Relaxed point defects in ScInP2O8 (I-4m2)

Each is one defect in a periodic cell, named by the atoms that it adds and removes. Nearby atoms may have rearranged, and its site needn't be the most stable one. Unless it was free, the lattice is the bulk crystal's, which may come from another functional.

O in place of one P atom (In8O65P15Sc8, charge -2, atomic moments summing to 0.9 μB), loosely relaxed in r2SCAN:
96
Lattice="6.6422 -6.6422 5.8467 6.6422 6.6422 5.8467 -6.6422 -6.6422 5.8467" pbc="T T T"
O -0.01 -1.179 1.933
O -1.145 -3.327 3.401
O 1.254 -3.33 3.443
O 1.193 -0.032 3.876
P 0.04 -3.328 4.386
In 3.307 0.026 4.375
O -3.205 -4.502 4.763
O 3.374 -4.502 4.878
O 3.382 -2.147 4.869
O 3.349 2.128 4.903
O 0.025 -4.544 5.338
O 0.031 -2.145 5.352
P -3.234 -3.324 5.759
P 3.33 3.331 5.834
Sc 6.631 -6.639 5.883
P 3.375 -3.32 5.862
O -2.13 -6.674 6.32
O 2.105 -6.632 6.338
O 4.507 -6.629 6.346
O 2.14 -0.046 6.327
O -4.527 -6.608 6.37
O 4.538 -0.007 6.354
O -2.091 -3.329 6.766
O 2.168 -3.317 6.821
O 4.51 3.326 6.839
O 4.531 -3.316 6.874
P -3.315 -6.656 7.31
P 3.308 -6.627 7.3
In -0.015 -3.331 7.312
P 3.323 -0.002 7.295
In 6.648 3.324 7.306
In 6.772 -3.312 7.469
O 0.017 -7.849 7.745
O 6.666 -1.112 7.735
O -0.01 -5.498 7.77
O 6.574 -5.484 7.782
O 0.02 -1.222 7.837
O 6.671 1.211 7.779
O 3.299 1.208 8.237
O -3.33 -7.867 8.258
O 3.32 -7.822 8.26
O -3.253 -5.471 8.269
O 3.302 -5.427 8.267
O 3.297 -1.185 8.281
P 0.005 -6.685 8.748
Sc 9.814 -3.329 8.725
Sc 3.34 3.335 8.73
Sc -3.283 -9.968 8.78
P 6.638 -6.642 8.782
Sc 3.267 -3.295 8.76
P 0.008 -0.068 8.84
P 6.654 0.025 8.753
O 8.016 -3.351 9.042
O 5.327 -2.898 9.203
O -1.167 -9.963 9.256
O 1.235 -9.965 9.292
O 1.204 -3.362 9.266
O -1.191 -3.348 9.269
O -1.167 -6.699 9.741
O 1.185 -6.671 9.733
O 5.462 0.038 9.722
O 5.467 -6.654 9.767
O 1.18 -0.079 9.837
O 7.815 0.015 9.759
P 0.023 -9.978 10.242
In 3.348 -6.632 10.231
P -0.009 -3.355 10.227
In 3.315 0.008 10.224
In 9.959 -0.031 10.222
O 5.64 -3.046 10.543
O 3.431 -8.78 10.623
O 3.359 -4.472 10.693
O 3.207 -2.126 10.744
O 10.001 -2.132 10.716
O 6.518 -2.096 11.106
O -0.005 -11.187 11.191
O 0.007 -8.779 11.21
O 0.005 -4.563 11.18
O 0.016 -2.164 11.207
O 6.727 -4.703 11.451
Sc 0.008 -6.669 11.684
Sc 6.648 -6.592 11.735
P 3.298 -3.315 11.709
Sc 6.613 0.003 11.664
O 2.131 -6.613 12.167
O 4.523 -6.632 12.202
O 2.189 -9.979 12.483
O 2.122 -3.383 12.693
O 4.452 -3.291 12.722
O 8.82 -3.258 12.695
P 3.323 -6.63 13.15
In 6.669 -3.396 13.056
O 6.661 -5.507 13.775
O 3.313 -7.826 14.095
O 3.325 -5.437 14.13
O 5.466 -6.728 15.666

O in place of one P atom (In8O65P15Sc8, charge -4, atomic moments summing to 0.9 μB), loosely relaxed in r2SCAN:
96
Lattice="6.6422 -6.6422 5.8467 6.6422 6.6422 5.8467 -6.6422 -6.6422 5.8467" pbc="T T T"
O -0.012 -1.201 1.872
P 0.031 -0.094 2.925
O -1.179 -3.343 3.395
O 1.213 -3.306 3.417
O 1.209 -0.167 3.904
P 0.009 -3.313 4.365
In 3.341 0.012 4.363
O 3.291 -4.508 4.749
O -3.316 -4.492 4.762
O 3.347 -2.152 4.752
O 3.379 2.144 4.846
O 0.031 -4.515 5.328
O -0.028 -2.119 5.316
Sc -0.008 -6.594 5.814
P -3.305 -3.312 5.766
P 3.316 -3.332 5.755
P 3.422 3.315 5.829
Sc 6.639 -6.524 5.859
Sc 6.649 -0.191 5.873
O -4.537 -6.635 6.338
O -2.147 -6.552 6.307
O 2.165 -6.641 6.254
O 2.132 -0.081 6.319
O 4.522 0.024 6.325
O 4.565 -6.501 6.394
O 4.439 -3.351 6.74
O -2.072 -3.347 6.696
O 2.069 -3.294 6.659
O 4.568 3.19 6.86
P -3.329 -6.618 7.282
P 3.319 -6.633 7.27
In -0.005 -3.345 7.273
P 3.32 0.001 7.281
In 6.674 3.291 7.258
O 6.735 1.183 7.692
O -0.068 -7.858 7.764
O 0.031 -5.507 7.768
O -0.044 -1.234 7.805
O 6.763 -5.476 7.914
O 6.483 -1.174 7.855
O 3.367 -7.863 8.182
O -3.258 -7.823 8.224
O 3.238 1.202 8.223
O 3.115 -5.488 8.257
O -3.352 -5.438 8.259
O 3.353 -1.179 8.258
Sc -3.273 -3.295 8.629
Sc 3.242 -3.305 8.589
P 6.596 0.05 8.727
Sc 3.326 3.321 8.729
P -0.004 -6.694 8.754
P -0.011 -0.085 8.812
O -1.19 -10.041 9.171
O 1.206 -9.971 9.182
O -1.193 -3.383 9.223
O 1.173 -3.333 9.195
In 6.685 -3.739 9.331
O 8.349 -2.813 9.313
O 4.793 -3.862 9.386
O 1.176 -6.727 9.731
O 5.477 -6.737 9.725
O -1.183 -6.625 9.733
O 7.772 0.052 9.729
O 5.412 0.295 9.675
O 1.181 -0.118 9.772
P 0.004 -9.999 10.184
In 3.328 -6.584 10.186
P 0 -3.37 10.193
In 3.322 -0.014 10.208
In 9.932 -0.038 10.184
O 3.381 -8.778 10.607
O 3.217 -2.156 10.696
O 10.26 -2.088 10.828
O 2.932 -4.594 10.903
O 5.946 -1.827 10.912
O 0.044 -11.249 11.033
O -0.049 -8.754 11.029
O 0.028 -4.578 11.131
O -0.003 -2.166 11.151
O 6.764 -4.697 11.295
O 7.203 -1.982 11.376
Sc 6.649 -6.602 11.705
P 3.242 -3.334 11.67
O 4.5 -6.591 12.117
O 2.103 -6.826 12.212
O 2.204 -9.944 12.585
O 4.471 -3.362 12.601
O 8.89 -3.307 12.664
O 2.138 -3.166 12.754
In 6.682 -3.483 13.036
P 3.326 -6.648 13.109
O 6.656 -5.547 13.703
O 3.261 -5.427 14.036
O 3.514 -7.798 14.103
Sc 3.359 -3.314 14.563
O 5.461 -6.689 15.647

O in place of one In atom (In7O65P16Sc8, charge +1, atomic moments summing to 1.8 μB), loosely relaxed in r2SCAN:
96
Lattice="6.6422 -6.6422 5.8467 6.6422 6.6422 5.8467 -6.6422 -6.6422 5.8467" pbc="T T T"
Sc 0.022 -0.034 0.038
O 0.028 -1.23 1.97
Sc -3.294 -3.296 2.929
P 0.018 -0.031 2.935
O -1.172 -3.328 3.448
O 1.24 -3.352 3.46
O 1.195 -0.017 3.926
P 0.032 -3.323 4.407
In 3.337 0.042 4.379
O -3.3 -4.475 4.828
O 3.323 -2.12 4.786
O 3.436 -4.493 4.868
O 3.292 2.153 4.86
O 0.029 -4.511 5.398
O 0.043 -2.116 5.356
P 3.296 -3.282 5.748
P -3.3 -3.311 5.841
Sc 0.016 -6.628 5.876
Sc 0.021 -0.011 5.866
Sc 6.656 0.042 5.93
O -4.508 -6.641 6.349
O -2.105 -6.624 6.335
O 2.139 -6.608 6.349
O 2.148 -0.018 6.345
O 4.542 -6.639 6.354
O 4.547 0 6.375
O 5.938 -3.109 6.663
O -2.113 -3.341 6.824
O 2.236 -3.302 6.824
O 4.497 -3.088 6.842
O 4.477 3.335 6.831
P -3.303 -6.64 7.302
P 3.338 -6.615 7.313
In -0.015 -3.334 7.332
P 3.333 0.008 7.326
In 6.631 3.337 7.312
O 0.009 -1.193 7.737
O -0.003 -7.835 7.773
O 6.644 -5.502 7.811
O 6.732 -1.08 7.818
O 6.654 1.266 7.805
O 0.025 -5.493 7.853
O -3.296 -7.848 8.249
O 3.328 -7.816 8.276
O -3.298 -5.443 8.272
O 3.346 -5.405 8.267
O 3.336 -1.184 8.3
O 3.313 1.221 8.27
P 0.007 -6.696 8.807
Sc 3.305 -3.293 8.826
P 0.023 -0.055 8.778
P 6.676 0.084 8.797
O -1.202 -10.015 9.201
O -1.224 -3.326 9.277
O 1.182 -3.317 9.258
O 5.391 -3.321 9.336
O 7.851 -3.335 9.323
O 1.201 -9.806 9.362
O 1.201 -0.141 9.749
O 1.169 -6.757 9.819
O -1.164 -6.73 9.804
O 5.485 -6.679 9.777
O 5.488 0.057 9.768
O 7.846 0.094 9.793
P -0.027 -10.171 10.167
In 3.334 -6.644 10.233
P -0.022 -3.337 10.231
P 6.619 -3.32 10.216
In 3.319 0.029 10.231
In 9.999 -0.027 10.232
O 3.401 -8.775 10.695
O 3.294 -4.492 10.69
O 3.311 -2.14 10.709
O 9.92 -2.145 10.698
O 0.046 -11.413 10.949
O -0.001 -4.553 11.176
O 6.637 -4.517 11.2
O -0.007 -2.156 11.219
O 6.644 -2.108 11.175
O -0.325 -8.997 11.339
P 3.312 -3.322 11.686
P 9.94 -3.314 11.692
O 2.132 -6.611 12.199
O 4.537 -6.611 12.198
O 2.154 -9.931 12.626
O 2.146 -3.327 12.681
O 4.497 -3.334 12.655
O 8.772 -3.31 12.698
In 6.647 -3.323 13.129
P 3.337 -6.63 13.158
O 6.699 -5.483 13.674
O 3.327 -7.841 14.103
O 3.337 -5.439 14.134
Sc 3.264 -9.957 14.535
Sc 3.318 -3.321 14.556
O 5.47 -6.747 15.581

O in place of one In atom (In7O65P16Sc8, charge -1), loosely relaxed in r2SCAN:
96
Lattice="6.6422 -6.6422 5.8467 6.6422 6.6422 5.8467 -6.6422 -6.6422 5.8467" pbc="T T T"
Sc 0.022 -0.025 0.068
O 0.025 -1.236 1.977
Sc -3.284 -3.289 2.935
P 0.012 -0.008 2.923
O 1.253 -3.355 3.477
O -1.157 -3.339 3.451
O 1.189 -0.014 3.93
P 0.038 -3.326 4.42
In 3.321 0.053 4.377
O -3.306 -4.473 4.803
O 3.332 -2.124 4.781
O 3.447 -4.493 4.874
O 3.314 2.146 4.888
O 0.044 -4.51 5.414
O 0.046 -2.119 5.363
P -3.305 -3.308 5.83
P 3.308 -3.279 5.758
Sc 6.659 0.026 5.965
O -4.497 -6.645 6.339
O -2.102 -6.618 6.344
O 4.528 -6.642 6.334
O 2.141 -0.032 6.348
O 2.13 -6.603 6.354
O 4.532 0.014 6.36
O 5.952 -3.174 6.647
O -2.123 -3.349 6.816
O 2.237 -3.295 6.821
O 4.5 -3.075 6.845
O 4.49 3.333 6.848
P -3.304 -6.637 7.303
P 3.338 -6.611 7.306
In -0.036 -3.329 7.346
P 3.331 0.008 7.321
In 6.629 3.338 7.316
O -0.007 -1.185 7.724
O -0.009 -7.834 7.773
O 6.635 -5.528 7.772
O 6.681 -1.064 7.8
O 6.669 1.271 7.804
O 0.023 -5.491 7.865
O -3.297 -7.849 8.249
O 3.335 -7.81 8.27
O -3.304 -5.449 8.278
O 3.349 -5.402 8.26
O 3.35 -1.179 8.301
O 3.305 1.222 8.262
Sc 9.793 -3.315 8.688
P 0.007 -6.698 8.81
P 0.025 -0.061 8.776
P 6.669 0.068 8.786
Sc 3.386 -3.289 8.857
O -1.193 -10.013 9.188
O 1.204 -9.771 9.334
O -1.229 -3.326 9.287
O 1.186 -3.311 9.259
O 7.866 -3.326 9.341
O 5.351 -3.33 9.37
O 1.207 -0.174 9.739
O 1.173 -6.76 9.815
O -1.164 -6.743 9.809
O 5.483 -6.671 9.784
O 5.488 0.085 9.78
O 7.838 0.081 9.796
P -0.009 -10.167 10.148
In 3.348 -6.643 10.234
P -0.022 -3.336 10.23
P 6.624 -3.318 10.181
In 3.33 0.034 10.233
In 9.987 -0.043 10.226
O 3.416 -8.77 10.675
O 3.252 -4.495 10.716
O 3.284 -2.134 10.736
O 9.95 -2.14 10.721
O 0.1 -11.429 10.887
O 0.004 -4.555 11.176
O 6.635 -4.516 11.207
O -0.008 -2.157 11.225
O 6.628 -2.103 11.178
O -0.296 -9.019 11.335
Sc 6.659 -6.622 11.681
P 3.292 -3.322 11.7
P 9.954 -3.313 11.7
Sc 6.653 -0.014 11.698
O 2.141 -6.617 12.189
O 4.538 -6.6 12.208
O 2.153 -9.929 12.602
O 2.132 -3.321 12.705
O 4.48 -3.34 12.666
O 8.791 -3.303 12.714
In 6.65 -3.318 13.076
P 3.333 -6.63 13.16
O 6.715 -5.474 13.691
O 3.324 -7.836 14.106
O 3.326 -5.436 14.136
Sc 3.321 -3.32 14.554
O 5.472 -6.743 15.58

O in place of one In atom (In7O65P16Sc8, charge -3), loosely relaxed in r2SCAN:
96
Lattice="6.6422 -6.6422 5.8467 6.6422 6.6422 5.8467 -6.6422 -6.6422 5.8467" pbc="T T T"
O 0.003 -1.251 1.989
P 0.014 -0.035 2.937
O 1.164 -3.406 3.382
O -1.225 -3.337 3.469
O 1.182 -0.033 3.952
P 0.002 -3.352 4.387
In 3.32 0.042 4.368
O 2.978 -2.101 4.648
O -3.283 -4.494 4.836
O 3.271 -4.468 4.8
O 3.341 2.149 4.872
O 0.06 -2.148 5.348
O 0.035 -4.537 5.372
P 3.202 -3.217 5.669
P 3.345 3.329 5.846
Sc 6.649 -6.491 5.937
P -3.293 -3.323 5.852
Sc 6.653 -0.15 5.925
Sc 0.018 0.007 5.865
O 4.578 -2.761 6.193
O -4.502 -6.614 6.329
O -2.102 -6.616 6.331
O 4.508 0.017 6.322
O 2.126 -6.623 6.356
O 4.514 -6.615 6.354
O 2.12 -0.021 6.376
O -2.072 -3.307 6.793
O 2.246 -3.324 6.839
O 4.516 3.318 6.842
P -3.305 -6.628 7.286
P 3.323 -6.637 7.324
In 0.015 -3.33 7.341
P 3.335 -0.008 7.313
In 6.637 3.303 7.286
O 4.925 -3.479 7.408
O 0.027 -7.806 7.811
O -0.019 -5.468 7.787
O 6.677 -5.53 7.824
O 0.007 -1.188 7.79
O 6.65 -1.155 7.816
O 6.623 1.207 7.806
O -3.297 -7.843 8.211
O 3.332 -7.859 8.257
O 3.297 -5.474 8.316
O -3.3 -5.447 8.271
O 3.353 -1.196 8.283
O 3.341 1.199 8.267
Sc 9.819 -3.317 8.703
Sc 3.31 -9.971 8.778
P 0.007 -6.629 8.798
Sc 3.477 -3.341 8.795
P -0.006 -0.027 8.804
P 6.648 0.001 8.768
O 1.207 -10.034 9.217
O -1.207 -9.895 9.274
O -1.226 -3.319 9.281
O 1.182 -3.321 9.253
O 7.888 -3.334 9.395
O 5.35 -3.443 9.66
O 5.487 -6.681 9.807
O -1.181 -6.65 9.765
O 1.193 -6.58 9.755
O 1.186 -0.025 9.76
O 5.488 0.013 9.797
O 7.824 0.031 9.782
In 3.323 -6.656 10.239
P -0.014 -3.32 10.235
In 3.329 0.003 10.224
In 9.968 -0.007 10.239
P 0.024 -9.955 10.261
P 6.69 -3.36 10.299
O 3.343 -8.796 10.679
O 3.23 -4.526 10.747
O 3.28 -2.133 10.739
O 9.988 -2.128 10.728
O 0.19 -8.683 11.038
O -0.025 -11.211 11.083
O -0.002 -4.53 11.194
O 0.009 -2.118 11.201
O 6.787 -4.553 11.322
O 6.715 -2.131 11.282
P 3.306 -3.33 11.685
Sc 6.657 -0.034 11.702
O 4.531 -6.662 12.2
O 2.132 -6.649 12.202
O 2.203 -9.979 12.664
O 2.151 -3.315 12.704
O 4.494 -3.347 12.66
O 8.828 -3.314 12.695
P 3.328 -6.654 13.157
In 6.662 -3.33 13.196
O 6.606 -5.493 13.67
O 3.327 -7.84 14.129
O 3.338 -5.448 14.111
Sc 3.322 -3.318 14.545
O 5.454 -6.694 15.622

O in place of one In atom (In7O65P16Sc8, charge -2, atomic moments summing to 0.9 μB), loosely relaxed in r2SCAN:
96
Lattice="6.6422 -6.6422 5.8467 6.6422 6.6422 5.8467 -6.6422 -6.6422 5.8467" pbc="T T T"
O 0.014 -1.252 1.98
P 0.009 -0.045 2.937
O 1.197 -3.374 3.41
O -1.204 -3.33 3.472
O 1.18 -0.035 3.951
P 0.019 -3.339 4.397
In 3.323 0.06 4.367
O 3.08 -2.093 4.727
O -3.282 -4.495 4.828
O 3.28 -4.476 4.822
O 3.336 2.148 4.863
O 0.049 -4.524 5.383
O 0.069 -2.142 5.369
P 3.198 -3.246 5.693
P -3.304 -3.327 5.846
P 3.334 3.322 5.844
Sc 6.659 -6.504 5.922
Sc 6.659 -0.136 5.918
Sc 0.011 0.01 5.86
O 4.681 -2.926 6.243
O -4.506 -6.623 6.332
O -2.107 -6.635 6.338
O 4.518 -6.598 6.347
O 4.506 -0.039 6.313
O 2.13 -6.603 6.357
O 2.116 -0.023 6.382
O -2.09 -3.309 6.794
O 4.503 3.314 6.844
O 2.289 -3.326 6.886
P -3.311 -6.635 7.293
P 3.329 -6.627 7.319
In -0.027 -3.325 7.346
P 3.336 -0.036 7.312
In 6.626 3.307 7.303
O 5.029 -3.598 7.382
O 0.032 -7.799 7.809
O -0.015 -5.458 7.784
O 6.651 -5.533 7.827
O 0.003 -1.188 7.787
O 6.627 -1.144 7.814
O 6.627 1.217 7.807
O -3.313 -7.842 8.236
O 3.331 -7.847 8.251
O -3.305 -5.446 8.268
O 3.332 -5.448 8.309
O 3.372 -1.241 8.272
O 3.363 1.168 8.267
Sc 9.799 -3.316 8.689
P 0.012 -6.621 8.795
P 0 -0.02 8.793
P 6.643 0.012 8.771
Sc 3.315 3.306 8.769
Sc 3.353 -3.351 8.892
O 1.219 -10.029 9.202
O -1.2 -9.91 9.272
O -1.229 -3.316 9.283
O 1.18 -3.328 9.263
O 7.861 -3.319 9.38
O 5.324 -3.29 9.54
O 1.197 -0.026 9.746
O 5.481 -6.705 9.804
O -1.175 -6.635 9.762
O 1.203 -6.565 9.75
O 5.487 0.031 9.805
O 7.824 0.035 9.778
P 0.044 -9.957 10.244
In 3.325 -6.68 10.238
P -0.027 -3.319 10.246
In 3.335 0.013 10.226
In 9.969 -0.031 10.231
P 6.653 -3.315 10.265
O 3.341 -8.804 10.669
O 3.258 -4.511 10.748
O 3.239 -2.138 10.747
O 9.976 -2.133 10.728
O 0.179 -8.679 11.023
O 0.003 -11.209 11.078
O -0.01 -4.526 11.203
O 0.005 -2.115 11.204
O 6.664 -4.529 11.256
O 6.688 -2.114 11.272
P 3.293 -3.323 11.712
Sc 6.657 -0.017 11.704
O 4.528 -6.658 12.196
O 2.135 -6.638 12.201
O 2.189 -9.979 12.654
O 2.141 -3.334 12.722
O 4.487 -3.318 12.671
O 8.809 -3.338 12.683
P 3.33 -6.646 13.159
In 6.662 -3.322 13.18
O 6.616 -5.488 13.651
O 3.326 -7.839 14.125
O 3.346 -5.443 14.118
Sc 3.337 -3.315 14.556
O 5.463 -6.68 15.617

Sc in place of one O atom (In8O63P16Sc9, charge +1), loosely relaxed in r2SCAN:
96
Lattice="6.6422 -6.6422 5.8467 6.6422 6.6422 5.8467 -6.6422 -6.6422 5.8467" pbc="T T T"
O 0.173 -1.187 2.237
O -1.2 -3.421 3.393
O 1.23 -3.478 3.457
Sc 1.684 -1.397 3.916
P -0.042 -3.436 4.37
In 3.525 0.365 4.378
O 3.324 -2.285 4.847
O 3.42 -4.598 4.875
O -3.277 -4.511 4.865
O 3.417 2.364 4.86
O 0.087 -2.11 5.192
O -0.07 -4.538 5.406
Sc 6.627 -6.621 5.843
P -3.299 -3.323 5.834
P 3.344 -3.43 5.864
Sc 6.623 -0.017 5.859
O -2.122 -6.777 6.299
O -4.545 -6.612 6.283
O 4.56 -6.702 6.409
O 2.128 -6.632 6.363
O 1.964 -0.12 6.381
O 4.469 0.016 6.411
O 2.136 -3.408 6.809
O -2.112 -3.234 6.809
O 4.502 -3.351 6.857
O 4.511 3.433 6.883
P -3.333 -6.667 7.241
P 3.332 -6.648 7.326
In 0.009 -3.327 7.348
In 6.652 -3.316 7.306
P 3.21 -0.042 7.292
In 6.644 3.305 7.283
O 6.544 -5.443 7.741
O 0.042 -7.815 7.78
O 0.01 -5.466 7.777
O -0.099 -1.175 7.767
O 6.623 -1.184 7.783
O 6.631 1.166 7.76
O -3.469 -7.926 8.136
O -3.215 -5.39 8.07
O 3.183 1.179 8.243
O 3.303 -7.844 8.297
O 3.322 -5.432 8.262
O 3.269 -1.237 8.27
P 0.067 -6.636 8.761
Sc 3.327 -3.347 8.787
P 6.609 0 8.762
P 6.646 -6.459 8.906
O -1.168 -9.947 9.248
O 1.218 -9.966 9.269
O -1.201 -3.275 9.276
O 1.193 -3.3 9.279
O 5.451 -3.331 9.299
O 7.861 -3.328 9.262
O 1.131 -0.036 9.746
O 5.428 0.013 9.735
O -1.08 -6.656 9.767
O 1.224 -6.631 9.757
O 5.393 -6.498 9.815
O 7.776 0.022 9.761
P 0.023 -9.966 10.231
In 3.294 -6.657 10.226
P -0.005 -3.303 10.244
P 6.665 -3.311 10.232
In 3.291 -0.021 10.196
In 9.924 0.001 10.25
O 3.332 -8.802 10.677
O 3.305 -4.523 10.699
O 3.296 -2.174 10.715
O 9.958 -2.017 10.729
O 0 -11.176 11.17
O 0.009 -8.771 11.196
O -0.031 -4.521 11.185
O 6.708 -4.503 11.217
O 0.013 -2.117 11.24
O 6.668 -2.112 11.19
P 3.31 -3.354 11.687
P 9.995 -3.161 11.731
Sc 6.625 -0.031 11.697
Sc 6.493 -6.534 11.796
O 2.069 -6.667 12.199
O 4.463 -6.672 12.211
O 2.164 -9.954 12.664
O 2.154 -3.404 12.699
O 4.516 -3.383 12.655
O 8.806 -3.249 12.689
P 3.258 -6.683 13.157
In 6.683 -3.293 13.153
O 6.563 -5.457 13.666
O 3.258 -7.868 14.121
O 3.296 -5.485 14.118
Sc 3.331 -9.918 14.58
P 6.587 -6.662 14.631
Sc 3.467 -3.472 14.557
Sc 9.948 -3.332 14.623
O 5.427 -6.661 15.629

Sc in place of one O atom (In8O63P16Sc9, charge +3), loosely relaxed in r2SCAN:
96
Lattice="6.6422 -6.6422 5.8467 6.6422 6.6422 5.8467 -6.6422 -6.6422 5.8467" pbc="T T T"
O 0.164 -1.238 2.289
O -1.25 -3.463 3.378
O 1.177 -3.454 3.497
Sc 1.594 -1.485 3.956
P -0.13 -3.47 4.387
In 3.737 0.355 4.408
O 3.422 -4.549 4.837
O 3.317 -2.213 4.818
O -3.301 -4.535 4.852
O 3.265 2.269 4.862
O 0.01 -2.117 5.182
O -0.13 -4.555 5.426
P 3.339 -3.399 5.848
P -3.311 -3.345 5.833
O 2.116 -0.098 6.042
O 2.146 -6.624 6.349
O 4.524 -0.011 6.347
O 4.56 -6.696 6.363
O -4.565 -6.619 6.385
O -2.144 -6.736 6.458
O 2.112 -3.394 6.757
O -2.135 -3.299 6.831
O 4.494 -3.306 6.83
O 4.49 3.356 6.835
P 3.232 -0.05 7.205
P -3.376 -6.605 7.336
P 3.351 -6.642 7.315
In 6.641 -3.319 7.303
In 6.618 3.271 7.263
In -0.014 -3.336 7.364
O 6.538 -5.472 7.724
O 0.023 -1.157 7.725
O 0.117 -7.823 7.76
O 0.036 -5.47 7.796
O 6.628 -1.184 7.797
O 6.638 1.16 7.768
O 3.128 1.17 8.121
O 3.191 -1.237 8.166
O 3.352 -7.835 8.289
O -3.32 -5.396 8.303
O 3.352 -5.424 8.255
O -3.493 -7.756 8.436
P 0.135 -6.657 8.746
Sc 9.929 -3.248 8.747
Sc 3.31 -3.345 8.777
P -0.004 -0.02 8.772
P 6.601 -0.003 8.777
P 6.642 -6.473 8.885
O -1.152 -9.927 9.245
O 7.82 -3.319 9.247
O 1.229 -9.975 9.273
O -1.22 -3.303 9.294
O 1.185 -3.294 9.27
O 5.416 -3.337 9.285
O 5.403 0.01 9.742
O -1.023 -6.746 9.753
O 1.27 -6.636 9.759
O 5.427 -6.486 9.84
O 1.156 -0.03 9.772
O 7.764 0.032 9.784
P 0.038 -9.971 10.234
In 3.33 -6.648 10.225
P -0.008 -3.314 10.245
P 6.628 -3.298 10.22
In 3.286 -0.01 10.194
In 9.929 -0.011 10.257
O 3.344 -8.815 10.687
O 3.282 -4.487 10.735
O 3.299 -2.128 10.7
O 9.959 -2.077 10.698
O -0.015 -11.186 11.163
O 0.036 -8.783 11.208
O -0.017 -4.544 11.175
O 6.688 -4.489 11.213
O 0.006 -2.131 11.247
O 6.628 -2.099 11.176
Sc 0.08 -6.686 11.726
P 3.306 -3.296 11.695
P 9.954 -3.212 11.714
Sc 6.638 -0.039 11.71
Sc 6.482 -6.485 11.797
O 2.107 -6.664 12.194
O 4.492 -6.669 12.223
O 2.153 -9.991 12.665
O 2.172 -3.285 12.747
O 4.515 -3.305 12.67
O 8.782 -3.214 12.69
In 6.688 -3.282 13.146
P 3.282 -6.681 13.164
O 6.639 -5.454 13.652
O 3.266 -7.859 14.129
O 3.305 -5.478 14.12
Sc 3.519 -3.51 14.557
Sc 9.924 -3.321 14.603
O 5.448 -6.683 15.578
Sc 6.613 -6.619 17.503

Sc in place of one O atom (In8O63P16Sc9, charge +5), loosely relaxed in r2SCAN:
96
Lattice="6.6422 -6.6422 5.8467 6.6422 6.6422 5.8467 -6.6422 -6.6422 5.8467" pbc="T T T"
O 0.25 -1.05 1.732
P 0.05 0.038 2.88
O 1.155 -3.24 3.337
O -1.244 -3.28 3.441
O 1.163 -0.005 3.92
P -0.005 -3.281 4.375
In 3.16 0.076 4.551
O 3.304 -2.112 4.789
O -3.438 -4.507 4.893
O 3.339 -4.473 4.854
O 3.366 2.167 4.876
O 0.038 -4.508 5.285
O 0 -2.098 5.373
P 3.313 -3.27 5.824
Sc 6.205 -6.241 5.872
Sc 0.02 -0.028 5.911
Sc 6.733 -0.023 5.947
O 2.099 -6.595 6.279
O 4.534 -0.027 6.314
O -2.094 -6.529 6.362
O 2.119 -0.015 6.421
O 4.426 -6.692 6.456
O 2.148 -3.252 6.823
O 4.489 -3.288 6.817
O -2.156 -3.395 6.852
O 4.426 3.441 6.872
In 0.002 -3.316 7.29
In 6.648 -3.248 7.337
P 3.364 0.002 7.327
P 3.176 -6.628 7.354
In 6.42 3.154 7.368
O 0.182 -7.852 7.616
O 0.08 -5.464 7.665
P -2.675 -6.629 7.753
O 6.673 -5.394 7.773
O 6.705 -1.185 7.783
O 6.705 1.136 7.801
O -3.542 -7.888 7.865
O 0.174 -1.226 7.972
O 3.404 1.246 8.237
O 3.109 -7.815 8.321
O -3.447 -5.458 8.293
O 3.195 -5.43 8.298
O 3.364 -1.159 8.345
P 0.028 -6.683 8.554
Sc 3.333 -3.342 8.7
Sc 3.246 -9.902 8.791
Sc 9.94 -3.287 8.782
P 6.719 -0.036 8.779
Sc 9.962 3.241 8.815
O -1.568 -6.807 8.947
P 0.14 -0.058 8.941
O -1.217 -9.869 9.22
O -1.184 -3.376 9.246
O 1.187 -9.83 9.299
O 7.841 -3.372 9.295
O 5.429 -3.333 9.253
O 1.245 -3.456 9.36
O 5.46 -6.774 9.582
O 7.883 -0.044 9.748
O 0.856 -6.649 9.794
O 5.555 -0.027 9.769
In 3.539 0.177 10.118
P -0.041 -9.816 10.204
In 3.373 -6.694 10.235
P -0.014 -3.477 10.221
P 6.625 -3.368 10.235
O 1.241 -0.132 10.175
In 9.952 -0.022 10.209
O 3.477 -4.549 10.639
O 3.351 -8.8 10.732
O 9.934 -2.128 10.693
O 3.349 -2.129 10.87
O -0.041 -11.022 11.175
O -0.113 -8.647 11.185
O -0.156 -4.646 11.208
O 6.606 -4.591 11.199
O 6.603 -2.169 11.188
O 0.02 -2.273 11.25
Sc 6.742 -0.019 11.597
P 3.301 -9.965 11.73
P 3.473 -3.479 11.685
P 9.926 -3.288 11.695
Sc 1.74 -1.512 12.017
O 2.215 -6.631 12.143
O 4.624 -6.626 12.233
O 2.157 -3.436 12.558
O 2.122 -9.915 12.708
O 4.547 -3.463 12.736
O 8.756 -3.348 12.673
P 3.394 -6.651 13.156
In 6.686 -3.391 13.151
O 6.909 -5.496 13.87
O 3.376 -7.851 14.105
O 3.33 -5.457 14.131
O 5.508 -6.643 15.66
